Relaxed structures from a DFT study of F on O's site next to N on O's site in Ga2O3 (C2/m)

They can include metastable forms and reference structures, such as a clean host or a free molecule. Learned potentials proposed many of the starting structures, and made any amorphous part.

A periodic cell (FGa68NO100, charge +2), relaxed in HSE06:
170
Lattice="-3.3664 -4.563 -11.2802 -1.3865 -12.168 5.6401 -10.8923 6.084 -5.6401" pbc="T T T"
Ga -13.562 1.518 -15.271
O -13.092 -4.572 -13.471
O -13.096 -1.523 -13.49
O -13.111 1.515 -13.497
Ga -10.207 -3.047 -12.937
Ga -10.203 -0.014 -12.948
O -9.211 -1.531 -12.655
O -9.218 -4.57 -12.631
Ga -13.441 -6.082 -12.3
Ga -13.423 -3.042 -12.327
Ga -13.434 -0.006 -12.333
O -5.408 -4.572 -11.66
O -11.537 -6.094 -11.596
O -11.545 -3.051 -11.632
O -11.548 0.002 -11.649
O -7.452 -6.091 -10.951
O -13.601 -7.61 -10.886
O -13.59 -4.586 -10.893
O -7.464 -3.057 -10.921
O -13.588 -1.525 -10.921
Ga -11.695 -10.638 -10.221
Ga -11.737 -7.611 -10.206
Ga -5.555 -6.09 -10.247
Ga -11.724 -4.564 -10.203
Ga -5.58 -3.052 -10.238
Ga -11.705 -1.525 -10.235
Ga -11.723 1.512 -10.244
O -3.65 -6.087 -9.929
O -9.798 -4.553 -9.871
O -9.792 -1.532 -9.903
O -9.794 1.512 -9.947
O -9.813 -7.618 -9.807
Ga -8.868 -6.088 -9.817
Ga -8.789 -9.139 -9.611
Ga -8.787 -3.037 -9.607
Ga -8.808 -0.015 -9.633
O -12.052 -12.157 -9.084
O -5.926 -7.599 -9.081
O -5.938 -4.585 -9.086
O -12.046 -3.045 -9.063
O -5.929 -1.535 -9.076
O -12.041 0.005 -9.078
O -11.922 3.087 -9.101
O -11.993 -9.109 -9.012
O -11.989 -6.109 -9.002
O -8.338 -12.188 -7.859
F -8.393 -6.119 -7.94
O -8.353 0.027 -7.857
O -8.416 -9.108 -7.811
O -8.356 -3.033 -7.82
Ga -5.455 -13.687 -7.293
Ga -5.435 -10.653 -7.301
Ga -5.42 -7.613 -7.318
Ga -5.451 -4.569 -7.319
Ga -11.583 -3.037 -7.293
Ga -5.479 -1.523 -7.3
Ga -11.597 0.002 -7.298
Ga -11.574 3.053 -7.294
Ga -11.598 -9.154 -7.226
Ga -11.602 -6.077 -7.219
O -4.454 -12.175 -7.006
O -10.591 -10.67 -6.995
O -4.447 -9.132 -7.008
O -4.458 -6.083 -7.016
O -10.567 -4.565 -7.011
O -4.488 -3.044 -7.014
O -10.6 -1.514 -7.002
O -10.605 1.524 -7.017
O -10.58 4.572 -7.038
Ga -8.685 -13.706 -6.693
Ga -8.666 -10.701 -6.696
Ga -2.588 -3.059 -6.716
Ga -8.692 -1.47 -6.687
Ga -8.703 1.539 -6.691
Ga -8.711 -4.429 -6.559
Ga -8.659 -7.721 -6.529
N -10.663 -7.612 -6.424
O -6.801 -13.701 -6.004
O -6.782 -10.655 -6.009
O -13 -9.132 -6.001
O -6.795 -7.584 -6.038
O -12.999 -6.074 -5.997
O -6.814 -4.567 -6.036
O -6.817 -1.515 -5.994
O -6.823 1.547 -6.018
O -8.844 -12.179 -5.282
O -8.782 -6.029 -5.323
O -2.716 -4.557 -5.273
O -2.785 -1.517 -5.281
O -8.862 0.014 -5.275
O -8.855 3.055 -5.298
O -8.77 -9.195 -5.229
O -8.86 -3.01 -5.226
O -10.973 -7.601 -4.942
Ga -13.251 -7.604 -4.66
Ga -6.96 -12.185 -4.59
Ga -6.901 -9.16 -4.557
Ga -6.903 -6.071 -4.595
Ga -6.964 -3.019 -4.565
Ga -6.987 0.02 -4.587
Ga -6.966 3.051 -4.598
O -5.057 -15.222 -4.273
O -5.053 -12.174 -4.269
O -5.018 -9.124 -4.278
O -5.022 -6.09 -4.279
O -11.166 -4.55 -4.312
O -5.069 -3.052 -4.264
O -11.197 -1.501 -4.258
O -5.082 0.019 -4.267
O -11.187 1.529 -4.265
Ga -4.079 -13.698 -3.974
Ga -4.057 -10.659 -3.978
Ga -10.144 -9.199 -4.018
Ga -4.025 -7.606 -3.978
Ga -10.116 -6.007 -4.04
Ga -4.056 -4.561 -3.985
Ga -4.125 -1.511 -3.983
Ga -10.199 0.013 -3.965
Ga -10.188 3.042 -3.983
Ga -10.226 -3.009 -3.939
O -7.283 -7.6 -3.458
O -7.287 -10.661 -3.425
O -7.293 -4.563 -3.433
O -7.307 -1.507 -3.421
O -7.314 1.535 -3.432
O -9.798 -9.08 -2.257
O -9.785 -6.109 -2.268
O -3.625 -13.69 -2.2
O -3.609 -10.645 -2.205
O -3.587 -7.602 -2.203
O -3.587 -4.559 -2.214
O -9.728 -3.044 -2.181
O -3.595 -1.523 -2.23
O -3.586 1.513 -2.222
Ga -6.832 -7.597 -1.672
Ga -6.856 -1.517 -1.652
Ga -6.845 -10.641 -1.648
Ga -6.834 -4.558 -1.649
O -5.879 -12.171 -1.362
O -5.851 -9.12 -1.381
O -5.844 -6.077 -1.378
O -11.982 -4.558 -1.375
O -5.858 -3.032 -1.33
Ga -3.981 -12.155 -1.069
Ga -3.922 -3.047 -1.073
Ga -3.924 0.003 -1.077
Ga -3.936 -9.121 -1.049
Ga -10.07 -7.593 -1.035
Ga -3.931 -6.084 -1.049
Ga -10.081 -4.562 -1.036
O -2.039 -9.138 -0.365
O -8.191 -7.591 -0.387
O -2.048 -6.078 -0.361
O -8.187 -4.569 -0.351
O -2.039 -3.035 -0.377
O -4.11 -10.647 0.372
O -4.093 -7.609 0.36
O -10.227 -6.065 0.354
O -4.098 -4.553 0.364
Ga -2.22 -10.637 1.039
Ga -2.205 -4.564 1.044
Ga -2.216 -7.598 1.052
O -6.445 -9.119 1.359
O -6.418 -6.084 1.372
Ga -5.441 -7.613 1.648
Ga -5.464 -10.638 1.651
O -2.417 -12.206 2.178
O -2.527 -9.133 2.205
O -2.56 -6.076 2.211
Ga -2.07 -12.165 3.984

A periodic cell (FGa68NO100, charge +1, net moment 1 μB), relaxed in HSE06:
170
Lattice="-3.3664 -4.563 -11.2802 -1.3865 -12.168 5.6401 -10.8923 6.084 -5.6401" pbc="T T T"
Ga -13.553 1.519 -15.263
O -13.102 -4.564 -13.48
O -13.105 -1.522 -13.484
O -13.105 1.517 -13.486
Ga -10.202 -3.052 -12.931
Ga -10.203 -0.018 -12.941
O -9.214 -4.574 -12.628
O -9.212 -1.534 -12.645
Ga -13.45 -6.079 -12.316
Ga -13.443 -3.039 -12.328
Ga -13.44 -0.002 -12.327
O -5.407 -4.572 -11.651
O -11.541 -6.088 -11.627
O -11.55 -3.048 -11.638
O -11.547 -0.008 -11.644
O -13.611 -7.605 -10.911
O -7.453 -6.089 -10.947
O -13.612 -4.564 -10.918
O -7.464 -3.055 -10.911
O -13.601 -1.523 -10.919
Ga -11.702 -10.651 -10.237
Ga -11.743 -7.61 -10.227
Ga -5.553 -6.086 -10.243
Ga -11.734 -4.549 -10.235
Ga -5.573 -3.051 -10.235
Ga -11.709 -1.516 -10.234
Ga -11.713 1.519 -10.237
O -3.649 -6.085 -9.918
O -9.806 -4.549 -9.881
O -9.791 -1.525 -9.897
O -9.798 1.516 -9.912
O -9.813 -7.617 -9.805
Ga -8.867 -6.08 -9.806
Ga -8.782 -9.141 -9.596
Ga -8.792 -3.034 -9.6
Ga -8.807 -0.001 -9.62
O -12.046 -12.169 -9.077
O -12.059 -9.138 -9.077
O -5.926 -7.595 -9.082
O -12.059 -6.07 -9.08
O -5.923 -4.576 -9.08
O -12.053 -3.034 -9.073
O -5.916 -1.534 -9.07
O -12.049 0.003 -9.075
O -12.021 3.051 -9.081
F -8.31 -6.044 -7.973
O -8.337 -12.193 -7.849
O -8.317 -9.15 -7.821
O -8.355 -3.038 -7.815
O -8.342 0.017 -7.846
Ga -5.456 -13.689 -7.298
Ga -5.458 -10.648 -7.299
Ga -11.598 -9.157 -7.3
Ga -5.443 -7.607 -7.314
Ga -11.605 -6.054 -7.305
Ga -5.449 -4.561 -7.309
Ga -11.589 -3.021 -7.302
Ga -5.454 -1.524 -7.296
Ga -11.594 0.01 -7.299
Ga -11.583 3.047 -7.3
O -4.468 -12.167 -7.011
O -10.593 -10.672 -7.01
O -4.469 -9.126 -7.01
N -10.555 -7.596 -7.015
O -4.467 -6.083 -7.012
O -10.577 -4.543 -7.034
O -4.467 -3.045 -7.005
O -10.597 -1.507 -7.004
O -10.599 1.526 -7.008
O -10.59 4.567 -7.031
Ga -8.687 -13.706 -6.683
Ga -8.679 -10.697 -6.687
Ga -2.549 -3.046 -6.692
Ga -8.685 -1.48 -6.684
Ga -8.688 1.533 -6.678
Ga -8.685 -7.734 -6.55
Ga -8.729 -4.449 -6.554
O -6.798 -13.701 -5.999
O -6.795 -10.654 -5.991
O -12.942 -9.138 -6.006
O -6.82 -7.577 -6.038
O -12.941 -6.068 -6.009
O -6.821 -4.57 -6.03
O -6.8 -1.521 -5.996
O -6.798 1.524 -5.995
O -8.846 -12.18 -5.274
O -8.842 -6.055 -5.323
O -2.709 -4.565 -5.278
O -2.706 -1.521 -5.28
O -8.85 0.008 -5.272
O -8.846 3.045 -5.275
O -8.831 -9.167 -5.225
O -8.855 -3.012 -5.232
Ga -6.958 -12.184 -4.585
Ga -6.94 -9.16 -4.554
Ga -13.101 -7.604 -4.608
Ga -6.938 -6.076 -4.601
Ga -6.944 -3.021 -4.576
Ga -6.958 0.012 -4.588
Ga -6.958 3.042 -4.588
O -11.142 -7.603 -4.391
O -5.048 -15.219 -4.268
O -5.048 -12.174 -4.267
O -5.041 -9.126 -4.275
O -5.039 -6.087 -4.282
O -11.172 -4.555 -4.291
O -5.042 -3.043 -4.268
O -11.192 -1.507 -4.265
O -5.045 0.001 -4.265
O -11.187 1.527 -4.265
Ga -4.066 -13.696 -3.975
Ga -4.061 -10.654 -3.979
Ga -10.212 -9.137 -3.959
Ga -4.047 -7.606 -3.981
Ga -10.19 -6.073 -3.993
Ga -4.052 -4.567 -3.987
Ga -4.053 -1.518 -3.993
Ga -10.198 0.008 -3.975
Ga -10.189 3.042 -3.979
Ga -10.221 -3.024 -3.947
O -7.292 -7.601 -3.453
O -7.289 -10.667 -3.417
O -7.283 -4.557 -3.441
O -7.295 -1.512 -3.43
O -7.295 1.521 -3.426
O -3.6 -13.692 -2.204
O -3.603 -10.648 -2.207
O -9.739 -9.115 -2.2
O -3.599 -7.605 -2.206
O -9.735 -6.082 -2.223
O -3.601 -4.569 -2.211
O -9.733 -3.036 -2.189
O -3.593 -1.527 -2.219
O -3.591 1.515 -2.211
Ga -6.839 -7.602 -1.668
Ga -6.836 -4.56 -1.657
Ga -6.848 -1.52 -1.662
Ga -6.833 -10.652 -1.642
O -5.851 -12.175 -1.36
O -5.851 -9.123 -1.379
O -5.851 -6.082 -1.376
O -11.985 -4.56 -1.376
O -5.856 -3.036 -1.332
Ga -3.938 -12.168 -1.05
Ga -3.922 -3.051 -1.071
Ga -3.921 -0.001 -1.072
Ga -3.935 -9.126 -1.049
Ga -10.069 -7.596 -1.04
Ga -3.937 -6.088 -1.046
Ga -10.075 -4.564 -1.044
O -2.04 -9.124 -0.368
O -8.18 -7.597 -0.368
O -2.048 -6.077 -0.364
O -8.181 -4.557 -0.36
O -2.041 -3.039 -0.37
O -4.098 -10.644 0.362
O -4.096 -7.605 0.361
O -10.233 -6.083 0.354
O -4.101 -4.554 0.365
Ga -2.207 -10.642 1.041
Ga -2.212 -7.6 1.048
Ga -2.207 -4.562 1.044
O -6.432 -9.127 1.367
O -6.42 -6.082 1.38
Ga -5.443 -10.646 1.654
Ga -5.44 -7.611 1.657
O -2.514 -12.172 2.195
O -2.534 -9.127 2.202
O -2.553 -6.079 2.206
Ga -2.077 -12.165 3.976

A periodic cell (FGa68NO100), relaxed in HSE06:
170
Lattice="-3.3664 -4.563 -11.2802 -1.3865 -12.168 5.6401 -10.8923 6.084 -5.6401" pbc="T T T"
Ga -13.551 1.52 -15.264
O -13.094 -4.568 -13.487
O -13.099 -1.522 -13.488
O -13.097 1.516 -13.488
Ga -10.199 -3.045 -12.934
Ga -10.209 -0.002 -12.94
O -9.21 -4.568 -12.637
O -9.219 -1.521 -12.642
Ga -13.445 -6.084 -12.323
Ga -13.437 -3.042 -12.333
Ga -13.446 -0.003 -12.327
O -5.403 -4.562 -11.651
O -11.541 -6.084 -11.645
O -11.552 -3.044 -11.645
O -11.552 -0.007 -11.642
O -7.444 -6.081 -10.959
O -13.608 -7.605 -10.92
O -13.605 -4.571 -10.922
O -7.467 -3.051 -10.902
O -13.61 -1.519 -10.921
Ga -11.705 -10.649 -10.244
Ga -11.738 -7.614 -10.238
Ga -5.554 -6.083 -10.238
Ga -11.734 -4.558 -10.235
Ga -5.57 -3.047 -10.236
Ga -11.716 -1.52 -10.236
Ga -11.723 1.517 -10.233
O -9.814 -7.619 -9.904
O -3.648 -6.084 -9.915
O -9.813 -4.55 -9.906
O -9.796 -1.534 -9.893
O -9.812 1.508 -9.901
Ga -8.873 -6.085 -9.831
Ga -8.794 -9.122 -9.583
Ga -8.796 -3.046 -9.584
Ga -8.816 -0.006 -9.616
O -12.045 -12.166 -9.077
O -12.064 -9.136 -9.086
O -5.908 -7.597 -9.082
O -12.054 -6.085 -9.085
O -5.906 -4.569 -9.082
O -12.067 -3.036 -9.084
O -5.914 -1.529 -9.071
O -12.056 -0.004 -9.074
O -12.053 3.04 -9.077
F -8.273 -6.084 -8.058
O -8.354 -12.168 -7.839
O -8.381 -9.095 -7.797
O -8.381 -3.071 -7.799
O -8.353 0.001 -7.842
Ga -5.458 -13.689 -7.298
Ga -5.456 -10.649 -7.297
Ga -11.601 -9.134 -7.313
Ga -5.44 -7.618 -7.305
Ga -11.598 -6.084 -7.306
Ga -5.436 -4.549 -7.306
Ga -11.603 -3.034 -7.311
Ga -5.445 -1.519 -7.298
Ga -11.598 0.003 -7.299
Ga -11.588 3.042 -7.304
O -10.609 -7.61 -7.063
O -10.61 -4.557 -7.064
O -4.467 -12.17 -7.012
O -10.609 -10.65 -7.006
O -4.448 -9.139 -7.025
O -4.464 -6.085 -7.024
O -4.442 -3.031 -7.023
O -10.61 -1.517 -7.006
O -10.605 1.52 -7.009
O -10.602 4.56 -7.01
Ga -8.695 -13.688 -6.674
Ga -8.693 -10.659 -6.676
Ga -2.537 -3.042 -6.693
Ga -8.692 -1.506 -6.679
Ga -8.69 1.522 -6.675
Ga -8.746 -7.67 -6.502
Ga -8.746 -4.497 -6.505
O -6.801 -13.694 -5.999
O -6.799 -10.662 -6
O -12.936 -9.134 -6.007
O -6.77 -7.674 -6.023
O -12.931 -6.081 -6.004
O -6.768 -4.492 -6.025
O -6.793 -1.506 -6.006
O -6.791 1.522 -6.001
N -8.82 -6.082 -5.378
O -8.855 -12.178 -5.27
O -2.716 -4.569 -5.279
O -2.697 -1.517 -5.286
O -8.851 0.01 -5.274
O -8.845 3.04 -5.272
O -8.863 -9.181 -5.229
O -8.863 -2.986 -5.233
Ga -6.958 -12.175 -4.588
Ga -6.931 -9.139 -4.586
Ga -13.091 -7.603 -4.592
Ga -7.014 -6.084 -4.603
Ga -6.928 -3.03 -4.596
Ga -6.948 0.01 -4.599
Ga -6.958 3.045 -4.592
O -5.042 -15.215 -4.269
O -5.042 -12.175 -4.268
O -5.026 -9.139 -4.269
O -11.192 -7.61 -4.268
O -5.072 -6.086 -4.284
O -11.194 -4.556 -4.269
O -5.023 -3.028 -4.27
O -11.2 -1.506 -4.261
O -5.032 0.008 -4.268
O -11.187 1.524 -4.27
Ga -4.055 -13.695 -3.98
Ga -4.049 -10.658 -3.976
Ga -10.227 -9.135 -3.952
Ga -4.07 -7.598 -3.986
Ga -10.149 -6.083 -4.044
Ga -4.074 -4.573 -3.993
Ga -10.229 -3.032 -3.956
Ga -4.036 -1.51 -3.992
Ga -10.196 0.005 -3.979
Ga -10.19 3.041 -3.982
O -7.28 -10.659 -3.429
O -7.276 -7.63 -3.428
O -7.269 -4.534 -3.428
O -7.281 -1.508 -3.445
O -7.285 1.522 -3.431
O -3.58 -13.688 -2.21
O -3.588 -10.65 -2.203
O -9.74 -9.131 -2.191
O -3.609 -7.601 -2.208
O -9.754 -6.084 -2.228
O -3.61 -4.571 -2.213
O -9.738 -3.036 -2.196
O -3.581 -1.516 -2.22
O -3.6 1.532 -2.204
Ga -6.83 -10.65 -1.654
Ga -6.829 -7.608 -1.659
Ga -6.828 -4.553 -1.655
Ga -6.844 -1.516 -1.677
O -5.84 -12.17 -1.368
O -5.843 -9.13 -1.36
O -5.853 -6.081 -1.358
O -11.991 -4.559 -1.37
O -5.843 -3.026 -1.353
Ga -10.071 -7.595 -1.059
Ga -10.074 -4.574 -1.066
Ga -3.919 -3.046 -1.075
Ga -3.916 0.007 -1.07
Ga -3.925 -12.17 -1.047
Ga -3.931 -9.125 -1.049
Ga -3.942 -6.084 -1.042
O -2.047 -9.116 -0.367
O -8.179 -7.601 -0.365
O -2.053 -6.076 -0.363
O -8.184 -4.563 -0.369
O -2.043 -3.042 -0.371
O -4.091 -10.643 0.364
O -4.1 -7.6 0.367
O -10.234 -6.086 0.353
O -4.103 -4.551 0.375
Ga -2.203 -10.645 1.049
Ga -2.217 -7.598 1.05
Ga -2.211 -4.559 1.045
O -6.429 -9.119 1.374
O -6.424 -6.072 1.388
Ga -5.436 -10.637 1.656
Ga -5.443 -7.599 1.664
O -2.554 -12.167 2.204
O -2.55 -9.121 2.207
O -2.562 -6.075 2.21
Ga -2.074 -12.168 3.971

A periodic cell (FGa68NO100, charge +2), relaxed in DD-r2SCAN (26.5% exact exchange):
170
Lattice="-3.3153 -4.5262 -11.2031 -1.3831 -12.0698 5.6015 -10.7797 6.0349 -5.6015" pbc="T T T"
Ga -13.399 1.503 -15.165
O -12.933 -4.538 -13.38
O -12.936 -1.513 -13.397
O -12.952 1.501 -13.404
Ga -10.09 -3.026 -12.85
Ga -10.086 -0.018 -12.86
O -9.097 -1.521 -12.572
O -9.104 -4.536 -12.548
Ga -13.288 -6.036 -12.217
Ga -13.27 -3.021 -12.242
Ga -13.28 -0.008 -12.247
O -5.332 -4.537 -11.575
O -11.412 -0.001 -11.566
O -11.401 -6.048 -11.516
O -11.409 -3.031 -11.549
O -7.362 -6.044 -10.877
O -7.375 -3.034 -10.851
O -13.453 -7.551 -10.817
O -13.442 -4.551 -10.824
O -13.44 -1.515 -10.85
Ga -11.567 -10.555 -10.153
Ga -5.485 -6.043 -10.177
Ga -5.509 -3.03 -10.168
Ga -11.576 -1.515 -10.165
Ga -11.593 1.497 -10.173
Ga -11.606 -7.552 -10.141
Ga -11.593 -4.529 -10.136
O -3.599 -6.04 -9.855
O -9.684 1.499 -9.878
O -9.687 -4.519 -9.799
O -9.682 -1.521 -9.834
O -9.703 -7.558 -9.735
Ga -8.759 -6.041 -9.742
Ga -8.701 -0.016 -9.567
Ga -8.682 -9.068 -9.545
Ga -8.68 -3.013 -9.542
O -11.928 -12.062 -9.022
O -11.871 -9.038 -8.954
O -5.863 -7.539 -9.015
O -5.875 -4.55 -9.022
O -11.922 -3.022 -9.001
O -5.863 -1.525 -9.014
O -11.916 0.002 -9.015
O -11.795 3.06 -9.038
O -11.867 -6.061 -8.946
F -8.295 -6.07 -7.878
O -8.235 -12.091 -7.805
O -8.314 -9.033 -7.758
O -8.254 -3.012 -7.769
O -8.251 0.024 -7.803
Ga -5.373 -10.569 -7.252
Ga -5.355 -7.554 -7.267
Ga -5.387 -4.534 -7.268
Ga -5.417 -1.512 -7.251
Ga -5.394 -13.578 -7.244
Ga -11.482 -9.086 -7.182
Ga -11.488 -6.028 -7.177
Ga -11.464 -3.015 -7.244
Ga -11.477 -0.001 -7.247
Ga -11.454 3.025 -7.243
O -4.394 -12.079 -6.962
O -10.475 -10.586 -6.951
O -4.386 -9.062 -6.963
O -4.396 -6.035 -6.97
O -10.453 -4.532 -6.968
O -4.428 -3.02 -6.968
O -10.483 -1.506 -6.957
O -10.489 1.508 -6.97
O -10.466 4.533 -6.988
Ga -2.547 -3.035 -6.668
Ga -8.587 -13.597 -6.647
Ga -8.569 -10.614 -6.649
Ga -8.594 -1.463 -6.64
Ga -8.605 1.524 -6.646
Ga -8.562 -7.655 -6.486
Ga -8.613 -4.4 -6.52
N -10.553 -7.553 -6.391
O -6.721 -13.592 -5.959
O -6.703 -10.57 -5.965
O -12.861 -9.062 -5.957
O -6.714 -7.524 -5.994
O -12.861 -6.026 -5.954
O -6.734 -4.533 -5.993
O -6.737 -1.505 -5.95
O -6.743 1.532 -5.973
O -8.691 -5.985 -5.29
O -8.762 3.028 -5.264
O -8.751 -12.082 -5.249
O -8.679 -9.121 -5.198
O -2.68 -4.523 -5.24
O -8.767 -2.989 -5.197
O -2.745 -1.508 -5.248
O -8.769 0.012 -5.243
O -10.864 -7.541 -4.904
Ga -6.886 -12.088 -4.559
Ga -13.105 -7.544 -4.63
Ga -6.829 -6.025 -4.565
Ga -6.911 0.017 -4.557
Ga -6.891 3.023 -4.567
Ga -6.828 -9.088 -4.528
Ga -6.89 -2.997 -4.537
O -11.052 -4.516 -4.283
O -5.001 -15.102 -4.239
O -4.997 -12.077 -4.237
O -4.963 -9.052 -4.246
O -4.966 -6.043 -4.247
O -5.013 -3.031 -4.232
O -11.084 -1.49 -4.227
O -5.025 0.015 -4.236
O -11.074 1.515 -4.231
Ga -4.005 -10.575 -3.951
Ga -10.038 -9.123 -3.991
Ga -10.01 -5.964 -4.012
Ga -4.003 -4.527 -3.957
Ga -4.069 -1.502 -3.956
Ga -10.076 3.016 -3.954
Ga -4.026 -13.59 -3.948
Ga -3.972 -7.547 -3.95
Ga -10.114 -2.986 -3.914
Ga -10.088 0.011 -3.938
O -7.217 -10.577 -3.401
O -7.214 -7.541 -3.434
O -7.224 -4.529 -3.41
O -7.238 -1.498 -3.399
O -7.243 1.52 -3.408
O -9.682 -6.062 -2.253
O -3.575 -13.581 -2.186
O -3.56 -10.562 -2.19
O -9.694 -9.009 -2.241
O -3.538 -7.543 -2.188
O -3.537 -4.524 -2.199
O -9.622 -3.022 -2.168
O -3.545 -1.513 -2.215
O -3.537 1.499 -2.208
Ga -6.766 -7.538 -1.661
Ga -6.779 -10.557 -1.637
Ga -6.769 -4.523 -1.64
Ga -6.791 -1.507 -1.643
O -5.816 -12.075 -1.356
O -5.788 -9.049 -1.374
O -5.781 -6.03 -1.372
O -11.863 -4.522 -1.368
O -5.795 -3.009 -1.324
Ga -3.937 -12.059 -1.06
Ga -3.879 -3.025 -1.064
Ga -3.881 0 -1.068
Ga -3.892 -9.05 -1.041
Ga -9.97 -7.534 -1.027
Ga -3.888 -6.037 -1.042
Ga -9.979 -4.528 -1.03
O -2.015 -9.065 -0.359
O -8.107 -7.532 -0.381
O -2.023 -6.03 -0.354
O -2.015 -3.013 -0.369
O -8.104 -4.534 -0.347
O -10.13 -6.019 0.348
O -4.072 -10.563 0.366
O -4.055 -7.549 0.354
O -4.06 -4.517 0.358
Ga -2.198 -10.552 1.032
Ga -2.196 -7.538 1.044
Ga -2.186 -4.528 1.037
O -6.386 -9.048 1.353
O -6.36 -6.037 1.365
Ga -5.408 -10.555 1.64
Ga -5.385 -7.554 1.637
O -2.399 -12.11 2.164
O -2.512 -9.06 2.191
O -2.547 -6.027 2.197
Ga -2.06 -12.068 3.957

A periodic cell (FGa68NO100, charge +1, net moment 1 μB), relaxed in DD-r2SCAN (26.5% exact exchange):
170
Lattice="-3.3153 -4.5262 -11.2031 -1.3831 -12.0698 5.6015 -10.7797 6.0349 -5.6015" pbc="T T T"
Ga -13.393 1.507 -15.158
O -12.946 -4.528 -13.389
O -12.949 -1.51 -13.393
O -12.948 1.505 -13.395
Ga -10.089 -0.018 -12.854
Ga -10.088 -3.027 -12.845
O -9.101 -1.522 -12.562
O -9.104 -4.537 -12.545
Ga -13.299 -6.03 -12.233
Ga -13.292 -3.016 -12.244
Ga -13.288 -0.002 -12.243
O -5.334 -4.535 -11.567
O -11.418 -3.024 -11.555
O -11.415 -0.007 -11.561
O -11.409 -6.039 -11.545
O -7.366 -6.04 -10.873
O -13.467 -7.544 -10.842
O -13.467 -4.526 -10.849
O -7.377 -3.031 -10.841
O -13.456 -1.511 -10.849
Ga -11.576 -10.566 -10.169
Ga -11.616 -7.55 -10.159
Ga -5.486 -6.037 -10.174
Ga -11.607 -4.512 -10.167
Ga -5.504 -3.027 -10.165
Ga -11.582 -1.504 -10.166
Ga -11.587 1.506 -10.167
O -3.6 -6.036 -9.846
O -9.699 -4.513 -9.809
O -9.684 -1.513 -9.828
O -9.691 1.503 -9.843
O -9.706 -7.556 -9.735
Ga -8.763 -6.032 -9.733
Ga -8.703 -0.001 -9.555
Ga -8.679 -9.068 -9.532
Ga -8.688 -3.009 -9.535
O -11.926 -12.071 -9.015
O -11.94 -9.066 -9.018
O -5.864 -7.533 -9.018
O -11.941 -6.021 -9.022
O -5.862 -4.54 -9.016
O -11.933 -3.01 -9.012
O -5.854 -1.523 -9.008
O -11.928 0.002 -9.012
O -11.901 3.025 -9.018
F -8.216 -5.997 -7.911
O -8.237 -12.093 -7.796
O -8.216 -9.074 -7.77
O -8.256 -3.016 -7.764
O -8.243 0.015 -7.793
Ga -5.399 -10.562 -7.251
Ga -11.485 -9.085 -7.254
Ga -5.38 -7.546 -7.264
Ga -11.495 -6.003 -7.26
Ga -5.388 -4.525 -7.259
Ga -11.474 -2.997 -7.253
Ga -11.467 3.022 -7.25
Ga -5.397 -13.578 -7.249
Ga -5.395 -1.512 -7.247
Ga -11.477 0.009 -7.249
O -4.412 -12.07 -6.967
O -10.479 -10.585 -6.967
O -4.411 -9.054 -6.966
N -10.445 -7.534 -6.978
O -4.408 -6.034 -6.967
O -10.466 -4.508 -6.991
O -4.41 -3.02 -6.96
O -10.483 -1.495 -6.96
O -10.485 1.513 -6.963
O -10.476 4.53 -6.985
Ga -8.591 -13.595 -6.638
Ga -8.585 -10.608 -6.641
Ga -2.512 -3.021 -6.645
Ga -8.591 -1.471 -6.638
Ga -8.593 1.519 -6.633
Ga -8.588 -7.667 -6.512
Ga -8.635 -4.418 -6.516
O -6.721 -13.59 -5.955
O -12.807 -9.064 -5.961
O -6.741 -7.515 -5.994
O -12.808 -6.019 -5.963
O -6.744 -4.535 -5.987
O -6.723 -1.51 -5.953
O -6.721 1.511 -5.952
O -6.718 -10.567 -5.947
O -8.752 -6.009 -5.291
O -8.756 -12.081 -5.243
O -8.742 -9.092 -5.197
O -2.677 -4.528 -5.246
O -8.765 -2.989 -5.203
O -2.673 -1.509 -5.247
O -8.76 0.008 -5.24
O -8.756 3.02 -5.243
Ga -6.886 -12.086 -4.555
Ga -12.969 -7.543 -4.575
Ga -6.867 -6.027 -4.571
Ga -6.886 0.011 -4.558
Ga -6.886 3.017 -4.558
Ga -6.869 -9.085 -4.526
Ga -6.874 -2.998 -4.547
O -11.034 -7.542 -4.351
O -4.985 -6.038 -4.251
O -11.061 -4.519 -4.26
O -4.995 -15.097 -4.236
O -4.995 -12.076 -4.235
O -4.988 -9.052 -4.244
O -4.989 -3.02 -4.237
O -11.081 -1.495 -4.234
O -4.993 0 -4.233
O -11.077 1.515 -4.233
Ga -4.011 -10.568 -3.952
Ga -3.996 -7.545 -3.954
Ga -10.082 -6.025 -3.966
Ga -4.001 -4.53 -3.96
Ga -4.003 -1.507 -3.965
Ga -10.081 3.017 -3.952
Ga -4.015 -13.586 -3.949
Ga -10.103 -9.063 -3.933
Ga -10.112 -3 -3.922
Ga -10.089 0.009 -3.948
O -7.222 -10.581 -3.394
O -7.225 -7.54 -3.43
O -7.217 -4.521 -3.419
O -7.228 -1.5 -3.408
O -7.228 1.509 -3.403
O -3.553 -13.581 -2.19
O -3.556 -10.562 -2.193
O -9.634 -9.042 -2.186
O -3.553 -7.544 -2.192
O -9.63 -6.033 -2.208
O -3.555 -4.532 -2.196
O -9.628 -3.012 -2.176
O -3.548 -1.515 -2.203
O -3.545 1.503 -2.197
Ga -6.776 -7.542 -1.658
Ga -6.786 -1.508 -1.653
Ga -6.771 -10.566 -1.632
Ga -6.774 -4.524 -1.648
O -5.792 -12.077 -1.354
O -5.792 -9.05 -1.373
O -5.791 -6.033 -1.371
O -11.868 -4.523 -1.369
O -5.797 -3.012 -1.327
Ga -3.883 -3.027 -1.062
Ga -3.881 -0.001 -1.064
Ga -3.898 -12.07 -1.042
Ga -3.894 -9.053 -1.042
Ga -9.97 -7.536 -1.034
Ga -3.897 -6.04 -1.04
Ga -9.977 -4.528 -1.038
O -2.018 -9.051 -0.362
O -8.099 -7.537 -0.363
O -2.026 -6.028 -0.358
O -8.1 -4.52 -0.354
O -2.019 -3.015 -0.363
O -10.14 -6.034 0.347
O -4.063 -10.558 0.356
O -4.061 -7.544 0.354
O -4.066 -4.517 0.358
Ga -2.19 -10.557 1.033
Ga -2.194 -7.539 1.039
Ga -2.19 -4.525 1.036
O -6.376 -9.054 1.36
O -6.365 -6.033 1.372
Ga -5.39 -10.56 1.643
Ga -5.387 -7.55 1.646
O -2.503 -12.074 2.181
O -2.522 -9.053 2.187
O -2.541 -6.03 2.19
Ga -2.07 -12.067 3.949
